Relaxed point defects in CaYPd6 (Pmma)

Each is one defect in a periodic cell, named by the atoms that it adds and removes. Nearby atoms may have rearranged, and its site needn't be the most stable one. Unless it was free, the lattice is the bulk crystal's, which may come from another functional.

One interstitial H atom (Ca2HPd12Y2), relaxed in r2SCAN with the lattice free:
17
Lattice="0 -4.0974 -0.0022 -5.8168 -4.0975 -0.0022 0 -8.201 -11.6383" pbc="T T T"
Pd -2.867 -10.23 -11.61
Pd -0.051 -10.23 -11.61
Ca -4.367 -12.284 -10.163
Pd -1.459 -8.193 -10.168
Pd -2.896 -10.235 -8.705
Pd -0.021 -10.235 -8.705
Pd -4.367 -12.284 -7.266
Y -1.459 -8.188 -7.28
Pd -2.917 -10.238 -5.833
Pd -0.001 -6.14 -5.831
Y -4.367 -8.187 -4.395
Pd -1.459 -8.194 -4.394
Pd -5.815 -10.236 -2.968
Pd -2.919 -6.138 -2.966
Pd -4.367 -8.206 -1.497
Ca -1.459 -4.084 -1.484
H -4.367 -6.459 -0.917
